Mn3CrFe3Co4Si5 (R3m)

Mn3CrFe3Co4Si5 was built from Mn3Fe8Si5 (Pm-3m; itself a constructed crystal) by replacing 62.5% of the Fe by Cr in an ordered pattern, then replacing 80% of the Cr by Co in an ordered pattern.

How was it computed?
r2SCAN: meta-GGA DFT (our DFT code), gave the structure
MACE-MPA-0: machine-learned potential, relaxed for itself

Computing times, on virtual CPUs of a shared AMD EPYC server
Method | k-points | One run
r2SCAN (our DFT code) | 6×6×6 | 2.9 min on 2 CPUs
r2SCAN (VASP) | 6×6×6 | not given
r2SCAN (our DFT code, second run) | 6×6×6 | 1.7 min on 2 CPUs
MACE-MPA-0 | n/a | under 1 s on 1 CPU
PBEsol+DMFT (w2dynamics) | 6×6×6 | not given
One run is the wall time to compute the 16-atom cell from scratch, at fixed geometry with those k-points, plus any analysis of its bands, orbitals and charges, which differs between methods. DMFT's k-points and times are for primitive cells, which can have fewer atoms, and one run covers its bands and all the iterations of its loop.

r2SCAN tends to overstate a metal's moments. The formation energy's elemental references include antiferromagnetic fcc Mn. The spins were started parallel, and another order may lie lower.

Where are the atoms?
Trigonal, R3m (No. 160, hexagonal axes), with a = 7.880 Å, c = 9.721 Å
Si 3a (0, 0, 0.991), 3a (0, 0, 0.509), 9b (0.3450, 0.1725, 0.164)
Mn 9b (0.0028, 0.5014, 0.000)
Cr 3a (0, 0, 0.252)
Co 3a (0, 0, 0.752), 9b (0.1608, 0.3216, 0.083)
Fe 9b (0.5018, 0.0036, 0.251)

What is known of its stability?
At 0 K, MACE-MPA-0 finds no imaginary vibration at the zone centre.

What does the calculation predict?
Property | Method and value
Formation energy (eV/atom) | MACE-MPA-0 gives −0.404
Volume per atom (Å³) | MACE-MPA-0 gives 10.81
Bulk modulus (GPa) | MACE-MPA-0 gives 190

The hybrid HSE06 in our DFT code has no result, as its electronic state failed the program's own checks. Dynamical mean-field theory (PBEsol+DMFT in w2dynamics; U = 7.3 eV and J = 0.88 eV on Co d; U = 4.5 eV and J = 0.7 eV on Cr d; U = 6.6 eV and J = 0.82 eV on Fe d; U = 6 eV and J = 0.76 eV on Mn d) describes the paramagnet at 600 K. Such results depend on U and J. The paramagnet is a bad metal, in which d electrons of Mn scatter too strongly to form quasiparticles, so it has no mass enhancement. It has unscreened d moments of up to 2.9 μB.